Relaxed structures: Au(001) on W2C(111) (ζ-Fe2N structure)

The metal film is strained to fit the substrate, and the learned potential PET-MAD placed it. DFT then relaxed the substrate's upper half and the film's two nearest planes, with the rest of the film rigid.

The substrate's slab alone (24 C and 48 W atoms), relaxed in r2SCAN+rVV10:
72
Lattice="3.8487 6.9967 0 -10.1765 6.9967 0 0 0 27.5373" pbc="T T F"
C -6.449 4.571 5.5
C 0.563 4.571 5.5
W -6.677 6.705 5.623
W 0.336 6.705 5.623
C -7.973 8.263 5.622
C -0.96 8.263 5.622
W -4.371 4.711 5.773
W -7.534 11.707 5.773
W -1.429 4.457 6.158
W -4.593 11.454 6.158
C -1.279 2.38 6.342
C -2.898 6.001 6.308
C -4.443 9.376 6.342
C -6.062 12.998 6.308
W 0.819 2.601 6.373
W -2.344 9.598 6.373
W -3.351 2.369 6.717
W -6.515 9.366 6.717
W -4.382 7.369 6.924
W 2.631 7.369 6.924
W -8.499 7.06 7.44
W -1.487 7.06 7.44
W -6.206 5.139 7.73
W 0.807 5.139 7.73
W -3.382 4.931 8.267
W -6.545 11.927 8.267
W -1.152 3.022 8.517
W -4.316 10.019 8.517
C -3.234 2.855 8.732
C -4.818 6.405 8.719
C 2.195 6.405 8.719
C -6.398 9.852 8.732
W -8.479 9.723 8.983
W -1.467 9.723 8.983
W -6.231 7.821 9.302
W 0.782 7.821 9.302
C 0.277 4.201 9.532
C -8.317 7.7 9.532
C -1.305 7.7 9.532
C -2.887 11.198 9.532
W -0.229 0.566 9.735
W -3.393 7.562 9.735
W -8.189 5.631 10.059
W -1.177 5.631 10.059
W -5.248 5.298 10.501
W 1.765 5.298 10.501
W -3.038 3.55 10.735
W -6.202 10.547 10.735
W -0.26 3.199 11.271
W -3.424 10.196 11.271
W -8.159 8.275 11.574
W -1.146 8.275 11.574
C -0.082 1.09 11.736
C -3.246 8.086 11.736
W -5.372 7.981 11.976
W 1.641 7.981 11.976
W -3.08 6.01 12.23
W -6.244 13.007 12.23
W -7.297 5.757 12.554
W -0.284 5.757 12.554
C -5.187 6.027 12.636
C 1.826 6.027 12.636
C -6.767 9.397 12.686
C 0.245 9.397 12.686
W -5.034 3.949 12.846
W 1.979 3.949 12.846
W -2.127 3.69 13.253
W -5.291 10.687 13.253
C -0.032 3.895 13.537
C -3.196 10.892 13.537
W 0.087 1.893 13.553
W -3.077 8.89 13.553

The strained film alone (48 Au atoms), relaxed in r2SCAN+rVV10:
48
Lattice="3.8487 6.9967 0 -10.1765 6.9967 0 0 0 27.5373" pbc="T T F"
Au 0.221 0.473 15.685
Au -3.171 2.805 15.685
Au -0.513 3.388 15.685
Au 2.146 3.971 15.685
Au -6.563 5.137 15.685
Au -3.905 5.72 15.685
Au -1.246 6.303 15.685
Au 1.412 6.886 15.685
Au -7.297 8.052 15.685
Au -4.639 8.636 15.685
Au -1.98 9.219 15.685
Au -5.372 11.551 15.685
Au -1.474 1.641 17.751
Au 1.184 2.224 17.751
Au -4.866 3.973 17.751
Au -2.208 4.556 17.751
Au 0.45 5.139 17.751
Au 3.108 5.722 17.751
Au -8.258 6.305 17.751
Au -5.6 6.888 17.751
Au -2.942 7.471 17.751
Au -0.284 8.055 17.751
Au -6.334 9.804 17.751
Au -3.676 10.387 17.751
Au 0.226 0.48 19.832
Au -3.167 2.812 19.832
Au -0.508 3.395 19.832
Au 2.15 3.978 19.832
Au -6.559 5.144 19.832
Au -3.901 5.727 19.832
Au -1.242 6.31 19.832
Au 1.416 6.894 19.832
Au -7.293 8.06 19.832
Au -4.634 8.643 19.832
Au -1.976 9.226 19.832
Au -5.368 11.558 19.832
Au -1.471 1.646 21.882
Au 1.188 2.229 21.882
Au -4.863 3.978 21.882
Au -2.204 4.561 21.882
Au 0.454 5.144 21.882
Au 3.112 5.727 21.882
Au -8.255 6.311 21.882
Au -5.597 6.894 21.882
Au -2.938 7.477 21.882
Au -0.28 8.06 21.882
Au -6.33 9.809 21.882
Au -3.672 10.392 21.882
